Relaxed surfaces of RuSi (Pm-3m)

Miller indices refer to the conventional cell with roughly a = 2.9 Å. A slab's termination, or an adsorbate's site, needn't be the most stable one. Unless it was free, the lattice is the bulk crystal's, which may come from another functional.

A (110) slab (8 Ru and 8 Si atoms), relaxed in r2SCAN+rVV10:
16
Lattice="2.9081 0 0 0 4.1126 0 0 0 28.8143" pbc="T T F"
Si 1.454 2.056 7.157
Ru 0 0 7.305
Si 1.454 0 9.225
Ru 0 2.056 9.33
Ru 0 0 11.346
Si 1.454 2.056 11.319
Si 1.454 0 13.372
Ru 0 2.056 13.389
Ru 0 0 15.426
Si 1.454 2.056 15.442
Si 1.454 0 17.496
Ru 0 2.056 17.469
Ru 0 0 19.485
Si 1.454 2.056 19.59
Ru 0 2.056 21.51
Si 1.454 0 21.658

A (100) slab (10 Ru and 10 Si atoms), relaxed in r2SCAN+rVV10:
20
Lattice="4.1126 0 0 0 4.1126 0 0 0 28.9604" pbc="T T F"
Si 2.056 0 7.529
Ru 0 0 8.727
Ru 2.056 2.056 8.727
Si 0 2.056 9.948
Si 2.056 0 10.154
Ru 0 0 11.6
Ru 2.056 2.056 11.6
Si 2.056 0 13.035
Si 0 2.056 12.994
Ru 0 0 14.48
Ru 2.056 2.056 14.48
Si 0 2.056 15.926
Si 2.056 0 15.967
Ru 0 0 17.36
Ru 2.056 2.056 17.36
Si 0 2.056 18.807
Si 2.056 0 19.013
Ru 0 0 20.233
Ru 2.056 2.056 20.233
Si 0 2.056 21.432

A (210) slab (24 Ru and 24 Si atoms), relaxed in r2SCAN+rVV10:
48
Lattice="5.8162 0 0 0 6.5027 0 0 0 30.0264" pbc="T T F"
Si 1.454 6.071 7.427
Ru 2.926 1.346 8.027
Ru 5.798 1.346 8.027
Si 1.454 3.159 8.486
Si 4.362 3.279 8.47
Ru 0.013 5.094 9.156
Ru 2.895 5.094 9.156
Si 4.362 0.557 9.738
Si 1.454 0.666 9.801
Ru 2.912 2.588 10.563
Ru 5.813 2.588 10.563
Si 1.454 4.523 11.033
Si 4.362 4.514 11.105
Ru 0 6.468 11.75
Ru 2.908 6.468 11.75
Si 1.454 1.94 12.413
Si 4.362 1.926 12.407
Ru 0.001 3.909 13.106
Ru 2.907 3.909 13.106
Si 1.454 5.839 13.7
Si 4.362 5.842 13.706
Ru 0 1.283 14.343
Ru 2.908 1.283 14.343
Si 1.454 3.251 15.02
Si 4.362 3.251 15.006
Ru 0 5.22 15.683
Ru 2.908 5.22 15.683
Si 1.454 0.661 16.32
Si 4.362 0.663 16.326
Ru 2.909 2.593 16.92
Ru 5.815 2.593 16.92
Si 1.454 4.577 17.619
Si 4.362 4.562 17.613
Ru 0 0.035 18.277
Ru 2.908 0.035 18.277
Si 1.454 1.989 18.922
Si 4.362 1.98 18.994
Ru 0.003 3.915 19.464
Ru 2.905 3.915 19.464
Si 4.362 5.836 20.225
Si 1.454 5.946 20.289
Ru 2.921 1.409 20.87
Ru 5.803 1.409 20.87
Si 4.362 3.344 21.54
Si 1.454 3.224 21.557
Ru 0.018 5.156 21.999
Ru 2.89 5.156 21.999
Si 4.362 0.432 22.599

A (211) slab (13 Ru and 13 Si atoms), relaxed in r2SCAN+rVV10:
26
Lattice="4.1126 0 0 0 5.0369 0 0 0 28.6666" pbc="T T F"
Si 0 2.452 7.313
Ru 0 4.98 7.396
Si 2.056 0.799 8.237
Ru 2.056 3.256 8.439
Si 0 4.175 9.608
Ru 0 1.65 9.673
Si 2.056 2.48 10.728
Ru 2.056 5 10.804
Si 0 0.817 11.97
Ru 0 3.343 11.993
Si 2.056 4.183 13.139
Ru 2.056 1.67 13.157
Ru 0 0 14.333
Si 0 2.518 14.333
Si 2.056 0.854 15.527
Ru 2.056 3.367 15.51
Ru 0 1.694 16.673
Si 0 4.22 16.696
Ru 2.056 0.037 17.863
Si 2.056 2.556 17.938
Ru 0 3.387 18.994
Si 0 0.862 19.059
Ru 2.056 1.781 20.227
Si 2.056 4.238 20.429
Ru 0 0.056 21.271
Si 0 2.585 21.353
